Relaxed structures: amorphous SiO2/HfO2 with an oxide layer of 50% Lu and 50% Th

Each slab has the added oxide between SiO2 below and HfO2 above. Learned potentials melted, quenched and relaxed it. DFT then relaxed only its middle, for up to 12 steps.

A slab (Hf24Lu4O110Si24Th4), relaxed in r2SCAN:
166
Lattice="10.5 0 0 0 10.5 0 0 0 29" pbc="T T F"
O 4.412 6.795 5.22
O 7.144 5.593 5.321
O 6.762 8.245 5.359
O 9.366 8.758 5.368
O 7.743 0.365 5.554
O 1.712 7.989 5.55
Si 6.051 6.814 5.735
O 9.973 4.476 5.803
O 1.966 5.513 5.756
Si 2.872 6.86 5.941
Si 7.913 9.271 5.949
O 7.751 3.126 6.099
Si 8.308 4.665 6.125
O 5.55 1.588 6.23
Si 0.274 8.526 6.188
Si 7.18 1.645 6.429
Si 0.908 4.649 6.662
O 0.64 10.018 6.679
O 3.124 0.401 6.78
O 1.903 3.441 7.185
Si 4.538 0.977 7.348
O 5.881 6.712 7.347
O 10.245 7.582 7.388
O 8.402 5.485 7.522
O 3.268 7.054 7.518
O 7.734 9.245 7.597
Si 1.796 0.036 7.65
O 4.245 4.676 7.723
O 7.498 1.3 8.007
O 0.429 5.288 8.094
Si 4.544 6.226 8.105
Si 3.195 3.532 8.197
Si 9.655 6.299 8.173
O 5.365 10.351 8.198
O 4.045 2.17 8.306
O 1.057 1.199 8.545
Si 6.973 10.341 8.556
O 2.264 9.379 8.696
O 9.416 2.976 8.762
Si 0.173 2.308 9.264
O 9.085 7.029 9.47
O 2.787 3.871 9.748
O 4.705 6.269 9.687
O 7.313 10.352 10.109
Si 2.325 8.877 10.245
O 6.587 7.858 10.6
O 0.774 2.676 10.72
Si 8.051 7.082 10.715
O 1.199 7.768 10.71
O 3.841 8.435 10.699
Si 5.05 7.33 10.843
O 7.744 5.574 11.043
Si 2.254 3.247 11.135
O 1.966 10.21 11.072
Si 7.483 0.621 11.522
O 3.172 1.983 11.687
O 6.861 2.111 11.692
O 9.07 8.035 11.71
O 9.105 0.552 11.831
Si 0.163 7.502 11.978
Si 2.404 0.632 12.299
O 4.907 6.651 12.313
O 2.216 4.22 12.397
O 10.371 5.963 12.454
Lu 8.565 4.531 12.599
O 6.672 10.329 12.695
O 1.02 1.123 12.972
Si 9.91 1.081 13.159
O 3.522 10.484 13.246
O 6.305 4.41 13.262
O 0.765 8.238 13.303
Th 5.443 2 13.439
Si 5.943 6.005 13.449
O 7.266 6.898 13.417
O 9.389 2.572 13.466
Lu 7.938 8.86 13.71
Si 2.475 4.558 13.991
O 2.523 6.188 14.053
O 9.515 0.02 14.364
O 3.87 3.798 14.473
Th 2.975 8.4 14.485
O 8.956 4.968 14.632
Lu 0.158 6.167 14.689
O 7.09 1.672 14.892
O 5.167 6.309 14.88
O 1.286 4.23 15.037
O 1.612 10.276 15.234
Lu 8.605 3.135 15.444
O 9.146 7.851 15.393
O 6.863 9.314 15.479
O 4.671 0.909 15.613
O 1.215 7.716 15.874
Hf 10.395 9.362 15.876
O 6.668 4.024 16.123
Hf 4.857 4.776 16.142
Hf 6.392 0.553 16.443
O 3.454 8.799 16.617
Th 2.655 0.91 16.785
Th 7.474 7.758 17.199
O 3.798 3.147 17.285
O 3.402 5.858 17.363
O 9.056 9.744 17.407
O 8.891 2.701 17.529
O 8.571 5.703 17.6
O 1.164 2.506 17.748
O 5.926 5.799 17.733
O 1.076 9.495 17.747
O 0.858 5.909 17.801
Hf 2.092 7.651 17.782
O 6.279 2.163 17.891
O 6.133 9.562 17.855
Hf 2.152 4.277 18.067
Hf 7.353 4.098 18.153
O 3.632 0.631 18.759
O 8.799 7.756 19.112
Hf 4.806 2.389 19.235
Hf 10.118 2.596 19.153
Hf 9.84 5.959 19.205
O 3.514 7.795 19.223
Hf 10.107 9.364 19.186
Hf 4.647 6.051 19.299
Hf 4.851 9.464 19.337
O 8.779 4.182 19.618
O 3.47 4.298 19.55
O 0.796 7.72 19.65
O 0.207 0.736 19.71
O 5.998 4.147 19.713
O 0.793 4.205 19.693
O 5.964 7.667 19.755
O 5.848 0.699 19.905
O 4.782 2.458 21.407
O 10.036 2.456 21.383
O 4.781 5.957 21.406
O 10.035 5.955 21.383
O 4.781 9.456 21.407
O 10.034 9.456 21.383
O 2.064 2.45 21.592
O 7.309 2.459 21.591
O 2.063 5.952 21.59
O 7.308 5.956 21.591
O 2.064 9.452 21.593
O 7.306 9.457 21.593
Hf 0.949 0.701 21.871
Hf 6.194 0.708 21.888
Hf 0.949 4.201 21.868
Hf 6.194 4.207 21.889
Hf 0.949 7.702 21.868
Hf 6.194 7.706 21.888
Hf 3.529 2.45 22.99
Hf 8.786 2.456 22.971
Hf 3.528 5.951 22.988
Hf 8.786 5.955 22.97
Hf 3.529 9.451 22.99
Hf 8.785 9.455 22.971
O 10.077 0.706 23.338
O 10.08 4.203 23.339
O 10.078 7.706 23.337
O 2.381 0.701 23.411
O 4.824 0.705 23.363
O 7.638 0.709 23.406
O 2.381 4.201 23.406
O 4.825 4.205 23.364
O 7.64 4.208 23.407
O 2.381 7.7 23.406
O 4.825 7.702 23.363
O 7.639 7.706 23.405

A slab (Hf24Lu4O110Si24Th4), relaxed in r2SCAN:
166
Lattice="10.5 0 0 0 10.5 0 0 0 29" pbc="T T F"
O 4.008 6.889 5.102
O 0.987 2.714 5.24
O 1.86 5.415 5.228
O 1.375 8.033 5.285
O 0.278 0.039 5.432
O 5.607 4.732 5.472
O 6.736 7.254 5.486
O 9.162 8.438 5.64
Si 2.464 6.873 5.698
O 5.872 1.86 5.823
Si 5.41 6.345 5.796
Si 0.933 4.253 5.861
Si 0.179 8.973 5.939
O 9.908 4.815 5.967
Si 1.073 1.298 6.091
O 6.916 9.828 6.085
O 2.594 0.757 6.312
Si 6.163 3.413 6.289
O 7.766 3.491 6.308
Si 7.649 8.38 6.277
Si 6.219 0.589 6.82
Si 8.824 4.387 7.107
O 2.664 7.051 7.318
O 1.383 4.031 7.391
O 5.21 6.527 7.394
O 4.829 0.07 7.516
O 0.377 8.959 7.537
O 0.527 1.597 7.621
Si 3.307 0.58 7.767
O 5.564 3.476 7.79
O 8.032 5.595 7.787
O 7.292 1.156 7.932
O 7.77 8.082 7.888
Si 3.836 6.4 8.245
O 9.531 3.603 8.348
O 3.392 2.081 8.39
Si 0.557 3.048 8.37
O 3.46 4.846 8.368
Si 4.21 3.451 8.653
O 2.446 10.055 8.73
Si 7.922 6.802 8.908
Si 1.031 9.268 8.991
Si 7.05 0.734 9.486
O 6.421 9.787 9.471
O 3.976 7.014 9.674
O 1.139 2.992 9.832
O 6.651 7.171 9.922
O 1.3 8.039 9.932
O 9.09 6.487 9.954
O 0.252 10.382 9.991
O 4.751 3.334 10.17
Si 6.292 8.593 10.617
O 7.256 1.482 10.82
Lu 3.057 8.077 11.109
Si 1.276 3.103 11.404
O 4.994 8.889 11.484
Si 0.492 0.122 11.57
O 7.547 9.02 11.57
Si 4.365 3.264 11.719
O 2.76 3.702 11.777
Lu 9.425 5.842 11.898
O 1.141 1.585 11.985
O 0.358 4.198 12.104
O 9.567 0.036 12.328
O 4.531 1.817 12.374
O 1.548 9.64 12.379
O 5.117 4.451 12.527
O 9.713 7.933 12.53
O 2.408 6.909 12.735
Si 8.698 9.177 12.651
O 7.73 5.164 12.877
Th 6.439 0.915 13.396
Si 6.392 4.624 13.569
Lu 2.071 4.994 13.559
Hf 0.995 8.031 13.735
O 0.285 6.069 14.03
O 7.96 9.554 14.031
O 6.5 3.139 14.274
Th 2.645 0.698 14.385
O 2.578 3.034 14.45
O 4.788 0.263 14.522
O 5.861 5.795 14.606
O 2.352 8.894 14.972
O 10.116 8.475 15.132
O 7.81 1.193 15.351
O 3.257 5.577 15.43
O 0.373 0.584 15.662
O 8.102 4.523 15.943
Si 4.857 5.695 15.857
Th 9.36 6.309 15.909
Hf 9.045 10.027 15.931
Hf 7.323 2.835 16.403
Hf 3.028 3.492 16.37
O 7.888 7.967 16.422
O 2.974 1.485 16.52
O 5.048 4.258 16.616
O 1.117 3.856 16.849
O 0.927 6.565 16.828
O 4.865 7.064 16.796
Lu 2.631 7.699 16.784
O 8.883 2.403 17.619
O 7.573 10.145 17.648
O 10.106 9.708 17.732
Th 1.148 0.859 17.849
Hf 6.524 8.153 17.786
O 5.988 2.004 17.994
O 5.32 9.832 18.143
O 9.527 5.755 18.188
O 2.465 9.308 18.165
Hf 1.05 5.127 18.356
O 3.014 3.591 18.48
Si 6.528 0.552 18.649
O 2.784 6.247 18.617
O 6.498 6.212 18.619
Hf 4.59 6.006 19.38
O 2.881 1.02 19.489
Hf 4.303 2.504 19.467
O 7.672 8.18 19.467
Hf 9.192 9.542 19.516
Hf 3.835 9.721 19.536
Hf 8.967 2.677 19.582
O 7.79 0.855 19.724
Hf 8.371 6.157 19.69
O 10.42 0.839 19.898
O 0.173 4.027 19.876
O 7.88 4.243 19.912
O 4.874 7.894 19.943
O 5.351 0.716 20.016
O 10.208 7.851 20.04
O 5.144 4.233 20.07
O 4.024 2.545 21.646
O 9.275 2.548 21.635
O 4.024 6.044 21.647
O 9.278 6.05 21.632
O 4.021 9.552 21.647
O 9.275 9.559 21.632
O 1.306 2.549 21.838
O 6.553 2.546 21.84
O 1.307 6.046 21.834
O 6.553 6.049 21.833
O 6.55 9.549 21.834
O 1.304 9.551 21.84
Hf 0.19 0.801 22.12
Hf 5.436 0.798 22.13
Hf 0.192 4.297 22.117
Hf 5.439 4.297 22.127
Hf 0.194 7.798 22.116
Hf 5.438 7.798 22.127
Hf 2.776 2.546 23.233
Hf 8.03 2.547 23.223
Hf 2.775 6.044 23.23
Hf 8.029 6.049 23.217
Hf 2.774 9.548 23.233
Hf 8.027 9.549 23.219
O 4.072 0.797 23.608
O 9.324 0.801 23.596
O 4.073 4.293 23.603
O 6.883 4.301 23.648
O 9.323 4.3 23.588
O 1.631 7.795 23.648
O 4.073 7.796 23.603
O 6.884 7.8 23.647
O 9.325 7.801 23.585
O 1.629 0.799 23.654
O 6.882 0.796 23.652
O 1.628 4.298 23.654

A slab (Hf24Lu4O110Si24Th4), relaxed in r2SCAN:
166
Lattice="10.5 0 0 0 10.5 0 0 0 29" pbc="T T F"
O 7.545 0.778 5.024
O 10.329 0.141 5.14
O 1.851 8.677 5.252
O 4.796 1.503 5.368
O 2.276 0.732 5.518
O 6.737 3.185 5.536
O 2.401 5.958 5.47
O 8.548 8.969 5.747
Si 8.825 0.057 5.752
Si 6.364 1.635 5.781
O 4.416 7.71 5.753
Si 1.202 10.078 5.845
O 6.147 5.694 5.947
Si 2.773 7.508 5.905
O 2.776 3.269 6.028
Si 3.366 1.736 6.135
Si 2.027 4.667 6.437
O 0.393 4.509 6.484
Si 6.69 4.343 6.648
O 9.346 6.672 6.688
Si 5.548 6.995 6.709
Si 8.456 7.984 7.013
O 8.212 4.478 7.191
O 6.854 7.806 7.221
O 8.913 0.657 7.284
Si 9.656 5.201 7.299
O 6.475 1.238 7.363
O 0.888 9.844 7.436
O 2.497 7.604 7.505
O 3.584 1.217 7.65
O 5.593 3.934 7.79
O 2.55 5.073 7.926
O 4.798 6.534 8.069
Si 7.773 1.135 8.346
O 9.142 8.653 8.317
Si 3.217 6.475 8.415
Si 0.05 9.358 8.738
O 10.115 5.268 8.847
O 8.276 2.548 8.924
Si 3.583 1.111 9.242
Si 5.303 3.469 9.378
O 7.491 0.128 9.565
O 4.968 1.884 9.64
O 10.066 0.133 9.682
O 1.181 8.655 9.73
O 3.506 10.037 9.668
O 4 4.215 9.945
O 2.349 1.863 10.016
O 2.992 6.555 10
Si 8.121 3.022 10.455
O 6.565 3.62 10.486
Si 10.211 5.273 10.476
Si 2.408 9.266 10.615
Si 8.734 0.159 10.651
O 1.255 4.742 10.724
Si 2.835 5.083 10.751
O 9.178 4.081 10.96
O 9.713 6.564 11.243
O 8.445 1.675 11.36
Si 1.94 1.585 11.586
O 1.821 10.43 11.622
O 8.791 9.542 11.726
O 3.179 8.492 11.845
O 6.192 7.192 11.944
O 0.592 2.196 12.161
O 3.373 5.095 12.241
Lu 8.124 7.619 12.317
O 3.252 1.809 12.531
Lu 4.472 6.808 12.877
Th 5.136 2.878 13.245
Hf 3.102 9.812 13.484
O 4.971 0.055 13.734
O 7.083 1.481 13.854
Th 9.708 2.117 13.886
O 7.465 9.246 13.942
O 5.303 5.038 13.951
O 1.282 0.066 14.063
O 8.421 3.964 14.179
Si 6.51 0.022 14.307
O 8.182 6.718 14.37
O 3.479 8.167 14.49
O 0.642 3.322 14.934
Si 8.216 5.259 15.12
O 4.601 2.905 15.264
O 0.143 8.562 15.437
Si 0.834 10.03 15.527
O 2.875 5.532 15.757
Hf 4.8 4.819 15.883
Th 8.459 8.543 15.9
O 6.584 10.319 15.931
O 10.086 0.496 16.006
Hf 1.014 4.841 16.083
O 6.904 5.184 16.096
O 9.569 5.486 16.073
O 2.33 10.031 16.255
Lu 3.011 7.575 16.693
O 4.941 6.651 17.08
O 0.981 6.661 17.481
O 0.616 4.099 17.844
O 5.13 4.143 17.84
O 8.157 7.096 17.833
O 4.399 9.383 17.95
O 8.107 1.826 18.017
O 8.194 9.629 17.984
Th 6.251 0.605 18.076
Hf 2.717 0.186 18.213
Hf 6.471 5.733 18.23
O 0.972 9.463 18.213
O 8.144 4.563 18.299
Hf 9.797 5.778 18.322
Lu 9.886 0.6 18.4
O 1.39 1.614 18.525
O 4.131 1.618 18.506
O 2.921 7.339 19.247
Hf 8.077 3.085 19.641
Hf 4.668 3.286 19.597
O 6.272 7.251 19.589
Hf 8.122 8.429 19.617
Hf 0.969 3.229 19.652
O 9.864 7.226 19.747
Hf 1.131 8.225 19.674
Hf 4.586 8.358 19.678
O 6.316 2.073 19.858
O 9.801 2.072 19.969
O 6.341 9.738 20.029
O 2.819 4.082 20.051
O 6.258 4.628 20.085
O 9.956 4.625 20.096
O 9.723 9.735 20.145
O 2.83 9.797 20.099
O 1.071 3.354 21.761
O 4.572 3.353 21.758
O 8.074 3.355 21.756
O 1.064 8.605 21.753
O 4.573 8.603 21.753
O 8.083 8.605 21.753
O 1.071 0.632 21.948
O 4.572 0.629 21.949
O 8.074 0.632 21.945
O 1.069 5.879 21.949
O 8.071 5.881 21.945
O 4.57 5.878 21.95
Hf 2.818 4.764 22.243
Hf 6.322 4.765 22.24
Hf 9.819 4.763 22.241
Hf 2.819 10.018 22.236
Hf 6.324 10.016 22.235
Hf 9.822 10.013 22.238
Hf 1.071 2.098 23.343
Hf 4.572 2.1 23.34
Hf 8.074 2.099 23.338
Hf 1.068 7.352 23.337
Hf 4.571 7.351 23.337
Hf 8.073 7.351 23.336
O 2.821 3.393 23.716
O 6.323 3.393 23.711
O 9.817 3.391 23.715
O 2.817 8.644 23.705
O 6.324 8.643 23.705
O 9.822 8.642 23.716
O 9.821 0.948 23.766
O 2.821 0.952 23.764
O 6.323 0.951 23.763
O 2.82 6.204 23.765
O 6.322 6.203 23.764
O 9.819 6.199 23.765

A slab (Hf24Lu4O110Si24Th4), relaxed in r2SCAN:
166
Lattice="10.5 0 0 0 10.5 0 0 0 29" pbc="T T F"
O 3.939 5.173 5.102
O 6.318 6.711 5.079
O 1.421 1.264 5.333
O 8.316 8.392 5.258
O 9.181 1.003 5.399
O 1.202 4.577 5.397
O 3.978 0.631 5.534
O 0.269 9.429 5.534
O 8.992 4.563 5.595
O 10.44 6.802 5.605
O 5.67 9.144 5.566
O 6.534 1.057 5.758
Si 5.37 5.598 5.771
Si 6.825 8.054 5.84
Si 0.126 0.5 5.916
O 6.305 4.277 5.927
Si 2.709 4.539 5.989
Si 9.786 8.22 5.964
Si 10.389 5.257 6.078
Si 5.329 0.082 6.208
Si 2.78 1.459 6.202
O 3.137 3.019 6.287
Si 7.97 1.132 6.48
Si 7.769 4.099 6.585
O 8.038 2.604 7.116
O 4.993 6.322 7.171
O 2.613 5.385 7.374
O 0.086 0.824 7.529
O 7.034 8.044 7.469
O 9.595 8.329 7.579
O 8.042 10.459 7.592
O 2.591 0.856 7.703
O 10.423 5.112 7.712
O 5.168 0.045 7.831
O 7.86 4.992 7.935
Si 3.793 6.082 8.214
Si 8.206 8.943 8.158
Si 1.27 0.757 8.63
O 3.232 7.597 8.639
Si 9.235 4.966 8.804
O 1.417 9.731 9.252
Si 5.244 0.126 9.441
O 4.324 5.091 9.354
O 9.387 3.508 9.631
Si 2.768 8.82 9.629
O 1.076 2.006 9.703
O 9.074 6.136 9.85
O 8.66 8.807 9.751
O 6.386 9.585 9.911
O 5.622 1.57 10.007
O 3.862 9.939 9.987
Si 0.371 3.339 10.416
O 0.965 4.834 10.461
Lu 7.396 2.42 10.706
O 6.677 4.405 10.702
Si 5.295 5.183 10.681
Si 7.722 9.663 10.838
O 2.249 7.997 10.937
O 8.396 0.602 10.95
Th 0.068 7.098 10.957
O 5.207 6.756 11.086
O 4.397 4.535 11.913
O 10.481 2.934 11.974
O 7.511 8.933 12.236
Th 3.557 6.757 12.531
O 1.226 6.58 12.918
O 9.44 7.323 12.905
O 7.104 2.152 12.975
Si 10.342 3.469 13.497
Lu 5.32 3.568 13.566
O 9.774 4.95 13.725
O 3.798 8.567 13.787
Si 8.05 1.444 14.113
Si 0.005 6.443 14.085
O 6.172 7.377 14.11
Hf 8.08 8.384 14.069
O 1.351 3.467 14.244
O 9.456 2.338 14.273
O 3.551 5.088 14.261
O 8.53 10.379 14.302
O 4.253 2.114 14.748
Si 5.043 8.408 14.765
O 6.412 4.656 14.903
Si 2.214 4.732 15.054
O 5.796 9.786 15.108
O 9.726 7.392 15.212
O 1.143 5.888 15.274
O 7.233 1.599 15.541
Hf 5.303 1.025 15.943
Th 1.908 1.667 15.86
O 4.618 7.447 16.04
O 0.347 0.331 16.123
Hf 6.296 6.135 16.085
O 7.496 7.807 16.186
O 2.633 3.956 16.425
O 3.479 0.205 16.485
Th 8.969 0.558 17.23
Lu 9.147 7.216 17.371
O 7.667 5.419 17.574
O 5.098 1.913 17.845
O 10.36 2.414 17.798
O 5.114 5.505 17.803
O 7.745 2.383 17.934
O 10.28 5.443 17.948
Lu 3.871 7.48 18.03
O 9.839 9.122 18.038
O 2.553 2.039 18.096
O 5.11 9.3 18.113
Hf 8.919 3.935 18.349
Hf 3.539 3.991 18.356
O 2.602 5.849 18.506
O 2.394 8.925 18.461
Hf 3.598 0.214 18.565
O 7.407 0.222 19.127
O 7.498 7.43 19.231
Hf 6.394 2.102 19.437
Hf 1.013 2.105 19.544
Hf 0.951 5.539 19.546
Hf 6.389 5.682 19.45
Hf 0.727 9.286 19.518
Hf 6.396 9.075 19.583
O 2.162 3.816 19.796
O 7.492 3.998 19.816
O 2.106 0.404 19.91
O 10.124 0.517 19.935
O 4.946 3.837 19.872
O 10.158 3.861 20.018
O 4.987 7.314 19.972
O 0.097 7.373 19.98
O 4.988 0.482 20.064
O 0.884 2.141 21.649
O 0.885 5.651 21.647
O 0.886 9.148 21.648
O 6.135 2.142 21.651
O 6.135 5.647 21.651
O 6.135 9.148 21.651
O 3.607 2.151 21.845
O 8.857 2.152 21.844
O 3.608 5.651 21.845
O 8.856 5.651 21.843
O 8.859 9.149 21.844
O 3.607 9.15 21.844
Hf 4.723 0.401 22.134
Hf 9.973 0.401 22.132
Hf 4.722 3.901 22.137
Hf 9.97 3.902 22.134
Hf 4.723 7.402 22.134
Hf 9.973 7.401 22.132
Hf 2.137 2.148 23.233
Hf 7.387 2.148 23.235
Hf 2.136 5.65 23.233
Hf 7.387 5.65 23.235
Hf 2.137 9.149 23.233
Hf 7.389 9.149 23.234
O 0.843 0.4 23.605
O 6.095 0.401 23.607
O 0.844 3.902 23.603
O 6.094 3.9 23.608
O 0.843 7.402 23.605
O 6.094 7.404 23.607
O 3.284 0.4 23.657
O 8.536 0.399 23.657
O 3.285 3.9 23.661
O 8.535 3.901 23.661
O 3.285 7.4 23.659
O 8.536 7.398 23.659

A slab (Hf24Lu4O110Si24Th4), relaxed in r2SCAN:
166
Lattice="10.5 0 0 0 10.5 0 0 0 30" pbc="T T F"
O 1.486 5.811 5.448
O 1.448 0.438 5.742
O 2.027 2.975 5.704
O 0.643 8.482 5.804
O 9.312 0.175 6.123
O 3.98 1.221 6.119
O 10.128 4.132 6.201
Si 1.259 4.335 6.161
O 6.756 0.891 6.285
Si 2.407 1.551 6.438
Si 1.515 7.2 6.357
O 5.111 9.277 6.366
Si 0.287 9.986 6.364
O 3.102 7.544 6.571
Si 5.26 0.381 6.69
Si 8.188 0.898 7.097
Si 4.492 8.036 7.249
O 8.543 2.497 7.424
O 7.865 5.227 7.378
O 5.612 6.841 7.444
Si 9.067 4.085 7.456
O 1.867 4.511 7.664
O 0.76 6.857 7.763
O 0.387 9.993 7.987
O 2.063 1.444 8.068
Si 6.961 6.324 8.243
O 5.217 0.581 8.291
O 8.077 10.421 8.442
Si 0.943 5.465 8.584
O 10.018 4.666 8.707
O 7.754 7.709 8.676
O 4.125 8.691 8.706
Si 0.948 0.635 8.988
Si 7.72 9.17 9.375
Si 4.861 9.972 9.399
O 10.407 1.696 9.612
O 6.619 5.621 9.658
O 1.682 5.79 10.005
O 6.252 9.389 9.995
O 1.431 10.34 10.309
O 4.136 0.012 10.735
O 8.716 9.072 10.651
Si 1.407 6.897 11.116
Si 6.526 5.934 11.247
O 10.373 7.176 11.154
O 5.384 6.963 11.631
Si 9.006 7.897 11.708
Th 0.423 1.235 11.779
O 2.557 2.019 11.831
O 7.961 6.597 11.842
Si 3.869 1.13 11.94
O 5.226 2.046 11.999
O 6.316 4.511 11.965
O 2.488 7.435 12.05
Si 5.699 3.322 12.87
Th 4.449 8.478 12.935
O 8.889 1.197 13.048
O 3.73 0.138 13.241
O 9.165 8.41 13.188
O 0.831 10.281 13.308
O 6.427 9.543 13.514
O 4.408 3.861 13.695
O 6.918 2.951 13.865
Si 8.327 2.215 14.187
O 9.537 3.406 14.221
O 1.796 3.707 14.403
Lu 8.623 6.66 14.448
O 0.138 6.467 14.55
Lu 9.544 10.166 14.64
Si 3.353 3.485 14.876
O 5.614 7.627 14.913
O 3.074 8.374 14.914
Lu 2.232 0.107 14.985
Si 6.581 8.981 15.004
Si 0.419 3.108 15.084
O 0.588 1.534 15.258
O 3.54 1.964 15.413
O 8.228 1.347 15.537
O 8.06 8.527 15.507
Hf 1.276 7.489 15.758
O 0.592 9.283 15.849
O 3.66 4.52 16.088
O 5.749 9.8 16.14
O 8.527 5.573 16.342
O 0.215 3.898 16.494
Hf 4.35 8.111 16.645
Lu 4.958 1.18 16.873
O 5.769 3.353 17.031
Si 9.961 5.209 17.043
O 2.796 6.882 17.006
O 3.285 10.072 17.014
O 5.461 6.252 17.138
Si 4.869 4.724 17.18
O 0.244 6.576 17.299
Th 7.745 2.96 18.526
O 9.405 4.762 18.544
Th 7.727 6.766 18.541
O 6.439 1.037 18.551
O 6.472 8.618 18.639
O 4.085 4.641 18.668
O 9.092 1.146 18.787
O 1.392 1.425 18.788
O 3.906 1.522 18.762
O 3.942 8.28 18.769
O 1.419 8.442 18.844
O 9.107 8.594 18.794
O 1.535 4.811 18.935
O 6.739 4.857 18.936
Hf 2.506 10.158 19.007
Hf 2.45 6.674 19.066
Hf 7.794 10.096 19.245
Hf 2.496 3.081 19.283
Hf 10.422 1.37 20.331
Hf 5.202 8.379 20.341
Hf 10.441 8.39 20.321
Hf 5.192 1.324 20.358
O 6.293 2.977 20.409
Hf 5.305 4.869 20.385
Hf 10.45 4.872 20.372
O 6.279 6.705 20.467
O 1.038 6.649 20.565
O 9.041 6.551 20.645
O 1.028 10.157 20.553
O 1.077 3.082 20.703
O 9.051 3.144 20.662
O 3.758 6.508 20.704
O 3.748 10.124 20.68
O 6.336 10.12 20.709
O 3.788 3.128 20.824
O 9.018 10.117 20.86
O 4.9 1.351 22.449
O 10.146 1.361 22.437
O 4.904 4.854 22.446
O 10.148 4.858 22.44
O 10.151 8.355 22.441
O 4.904 8.346 22.452
O 2.373 1.346 22.633
O 7.619 1.361 22.64
O 2.373 4.846 22.634
O 7.621 4.863 22.645
O 2.377 8.345 22.64
O 7.622 8.358 22.644
Hf 3.489 3.098 22.926
Hf 8.735 3.111 22.925
Hf 3.491 6.594 22.93
Hf 8.737 6.61 22.929
Hf 3.49 10.097 22.931
Hf 8.734 10.11 22.924
Hf 0.899 1.349 24.021
Hf 6.151 1.356 24.034
Hf 0.901 4.847 24.024
Hf 6.15 4.856 24.036
Hf 0.902 8.347 24.025
Hf 6.152 8.354 24.038
O 2.049 3.095 24.447
O 4.857 3.106 24.403
O 10.107 3.106 24.397
O 2.046 6.594 24.448
O 4.854 6.598 24.411
O 10.105 6.604 24.402
O 2.045 10.096 24.448
O 4.853 10.103 24.41
O 10.104 10.11 24.395
O 7.299 3.107 24.456
O 7.299 6.61 24.462
O 7.296 10.108 24.453
